Relaxed surfaces of NbHfO4 (C2/m)

Miller indices refer to the conventional cell with roughly a = 9.7 Å, b = 6.2 Å, c = 4.9 Å, beta = 90.5°. A slab's termination, or an adsorbate's site, needn't be the most stable one. Unless it was free, the lattice is the bulk crystal's, which may come from another functional.

A (20-1) slab with N added as an adsorbate (6 Hf, 1 N, 6 Nb and 24 O atoms), relaxed in RPBE with the first 24 atoms held:
37
Lattice="6.2985 0 0 -3.1492 6.8206 0 0 0 25.1482" pbc="T T F"
O 3.149 0.029 6.541
O 3.149 6.805 6.54
O 1.549 2.1 7.578
O 4.75 2.1 7.578
O -1.549 4.734 7.578
O 1.549 4.734 7.578
Nb 1.574 0.007 7.666
Nb 4.725 0.007 7.666
Hf 3.149 3.416 7.773
Hf 0 3.417 8.062
O 3.149 0.054 9.129
O 3.149 6.78 9.127
O 3.149 3.416 9.702
O 0 3.415 9.967
Hf 3.149 0.142 11.321
O 1.481 1.372 11.325
O 4.818 1.372 11.325
Nb 1.818 3.414 11.324
Nb 4.481 3.414 11.324
O -1.481 5.457 11.323
O 1.481 5.457 11.323
Hf 3.149 6.687 11.328
O 0 3.414 12.681
O 3.149 3.413 12.946
O 3.108 0.101 13.597
O 3.038 6.743 13.57
Hf 0.069 3.283 14.576
Hf 3.218 3.568 14.866
O -1.349 4.732 14.929
O 1.753 2.12 15.012
O 4.7 2.111 15.041
O 1.493 4.731 15.012
Nb 1.768 0.005 15.135
Nb 1.774 6.818 15.059
N 0.105 0.635 16.291
O 3.281 6.006 16.301
O 0.079 6.82 16.256

A (20-1) slab with N added as an adsorbate (6 Hf, 1 N, 6 Nb and 24 O atoms), relaxed in RPBE with the first 24 atoms held:
37
Lattice="6.2985 0 0 -3.1492 6.8206 0 0 0 25.1482" pbc="T T F"
O 3.149 0.029 6.541
O 3.149 6.805 6.54
O 1.549 2.1 7.578
O 4.75 2.1 7.578
O -1.549 4.734 7.578
O 1.549 4.734 7.578
Nb 1.574 0.007 7.666
Nb 4.725 0.007 7.666
Hf 3.149 3.416 7.773
Hf 0 3.417 8.062
O 3.149 0.054 9.129
O 3.149 6.78 9.127
O 3.149 3.416 9.702
O 0 3.415 9.967
Hf 3.149 0.142 11.321
O 1.481 1.372 11.325
O 4.818 1.372 11.325
Nb 1.818 3.414 11.324
Nb 4.481 3.414 11.324
O -1.481 5.457 11.323
O 1.481 5.457 11.323
Hf 3.149 6.687 11.328
O 0 3.414 12.681
O 3.149 3.413 12.946
O 0.12 6.744 13.452
O 3.115 6.651 13.575
O 1.556 1.854 14.275
Hf -0.095 3.313 14.627
Hf 3.076 3.29 14.918
Nb 1.396 6.675 14.874
O 4.661 1.943 15.02
O 1.479 4.661 14.986
O -1.643 4.631 15.161
Nb -1.806 6.808 15.165
N 1.401 2.091 15.791
O -0.094 6.678 16.084
O 2.977 6.632 16.198

A (20-1) slab (6 Hf, 6 Nb and 24 O atoms), relaxed in RPBE with the first 24 atoms held:
36
Lattice="6.2985 0 0 -3.1492 6.8206 0 0 0 25.1482" pbc="T T F"
O 3.149 0.029 6.541
O 3.149 6.805 6.54
O 1.549 2.1 7.578
O 4.75 2.1 7.578
O -1.549 4.734 7.578
O 1.549 4.734 7.578
Nb 1.574 0.007 7.666
Nb 4.725 0.007 7.666
Hf 3.149 3.416 7.773
Hf 0 3.417 8.062
O 3.149 0.054 9.129
O 3.149 6.78 9.127
O 3.149 3.416 9.702
O 0 3.415 9.967
Hf 3.149 0.142 11.321
O 1.481 1.372 11.325
O 4.818 1.372 11.325
Nb 1.818 3.414 11.324
Nb 4.481 3.414 11.324
O -1.481 5.457 11.323
O 1.481 5.457 11.323
Hf 3.149 6.687 11.328
O 0 3.414 12.681
O 3.149 3.413 12.946
O 3.149 0.05 13.521
O 3.147 6.777 13.52
Hf -0.003 3.414 14.586
Hf 3.146 3.414 14.874
Nb 1.569 0.004 14.984
Nb 4.717 0.004 14.979
O 1.545 2.097 15.07
O 4.746 2.097 15.068
O -1.553 4.731 15.07
O 1.545 4.731 15.068
O 3.145 0.026 16.108
O 3.145 6.801 16.107
